Relaxed crystal structures

BiMgO3 (P21/c), relaxed in r2SCAN:
{"group": "P2_1/c", "cell": {"a": 5.603, "b": 5.657, "c": 9.811, "beta": 124.61}, "sites": [["Mg", "4e", 0.242, 0.0213, 0.7196], ["Bi", "2a", 0, 0, 0], ["Bi", "2d", 0.5, 0, 0.5], ["O", "4e", 0.1279, 0.1422, 0.4613], ["O", "4e", 0.2436, 0.6895, 0.3902], ["O", "4e", 0.4134, 0.1346, 0.2716]]}

CaSbO3 (P21/c), relaxed in r2SCAN:
{"group": "P2_1/c", "cell": {"a": 5.609, "b": 5.856, "c": 9.832, "beta": 124.56}, "sites": [["Ca", "4e", 0.2296, 0.0563, 0.7463], ["Sb", "2a", 0, 0, 0], ["Sb", "2d", 0.5, 0, 0.5], ["O", "4e", 0.1555, 0.1825, 0.4454], ["O", "4e", 0.2549, 0.7167, 0.4297], ["O", "4e", 0.3881, 0.0558, 0.2692]]}

CaSbO3 (R3), relaxed in r2SCAN:
{"group": "R3", "cell": {"a": 5.635, "c": 15.687}, "sites": [["Ca", "3a", 0, 0, 0.288], ["Ca", "3a", 0, 0, 0.7684], ["Sb", "3a", 0, 0, 0.5069], ["Sb", "3a", 0, 0, -0.0175], ["O", "9b", 0.0266, 0.3129, 0.0417], ["O", "9b", 0.3027, 0.2611, 0.8944]]}

CaSbO3 (P21), no spin, relaxed in r2SCAN:
{"group": "P2_1", "cell": {"a": 5.999, "b": 5.818, "c": 7.665, "beta": 93.32}, "sites": [["Ca", "2a", 0.1905, 0, 0.499], ["Ca", "2a", 0.1924, 0.9009, 0.0004], ["Sb", "2a", 0.3015, 0.4553, 0.7522], ["Sb", "2a", 0.3047, 0.458, 0.2361], ["O", "2a", 0.0258, 0.6161, 0.8029], ["O", "2a", 0.1547, 0.1631, 0.7872], ["O", "2a", 0.1923, 0.4244, 0.499], ["O", "2a", 0.4046, 0.7876, 0.2947], ["O", "2a", 0.4393, 0.765, 0.6732], ["O", "2a", 0.4448, 0.5426, 0.9808]]}
